Relaxed surfaces of Sc2CoSi2 (C2/m)

Miller indices refer to the conventional cell with roughly a = 9.7 Å, b = 4.0 Å, c = 9.4 Å, beta = 118.0°. A slab's termination, or an adsorbate's site, needn't be the most stable one. Unless it was free, the lattice is the bulk crystal's, which may come from another functional.

A (20-1) slab (12 Co, 24 Sc and 24 Si atoms, net moment 4.6 μB), relaxed in r2SCAN:
60
Lattice="3.9605 0 0 0 16.5189 0 0 0 27.922" pbc="T T F"
Sc 1.98 5.543 7.612
Sc 0 13.807 7.603
Si 0 3.607 7.712
Si 1.98 11.864 7.711
Sc 0 0.94 7.827
Sc 1.98 9.196 7.813
Si 0 7.282 8.335
Si 1.98 15.538 8.347
Co 1.98 3.078 8.678
Co 0 11.339 8.677
Co 0 5.18 9.424
Co 1.98 13.438 9.427
Si 1.98 0.994 9.769
Si 0 9.255 9.752
Si 1.98 4.631 10.414
Sc 1.98 7.366 10.38
Si 0 12.889 10.405
Sc 0 15.617 10.383
Sc 1.98 10.903 10.648
Sc 0 2.645 10.656
Sc 0 5.4 12.362
Sc 1.98 13.675 12.35
Si 1.98 3.409 12.601
Sc 0 8.96 12.648
Si 0 11.687 12.597
Sc 1.98 0.682 12.653
Si 1.98 7.034 13.253
Si 0 15.287 13.274
Co 0 2.888 13.572
Co 1.98 11.16 13.558
Co 1.98 4.932 14.35
Co 0 13.179 14.364
Si 1.98 9.052 14.648
Si 0 0.786 14.669
Si 0 4.411 15.321
Sc 0 7.138 15.269
Si 1.98 12.652 15.325
Sc 1.98 15.379 15.274
Sc 1.98 2.42 15.56
Sc 0 10.664 15.571
Sc 1.98 5.175 17.266
Sc 0 13.436 17.274
Sc 0 0.454 17.542
Si 0 3.189 17.508
Sc 1.98 8.722 17.539
Si 1.98 11.45 17.517
Si 0 6.826 18.153
Si 1.98 15.084 18.17
Co 1.98 2.64 18.498
Co 0 10.901 18.495
Co 0 4.742 19.244
Co 1.98 13.001 19.245
Si 1.98 0.538 19.586
Si 0 8.801 19.575
Sc 1.98 6.881 20.095
Sc 0 15.143 20.109
Si 1.98 4.213 20.21
Si 0 12.475 20.211
Sc 0 2.277 20.309
Sc 1.98 10.532 20.319
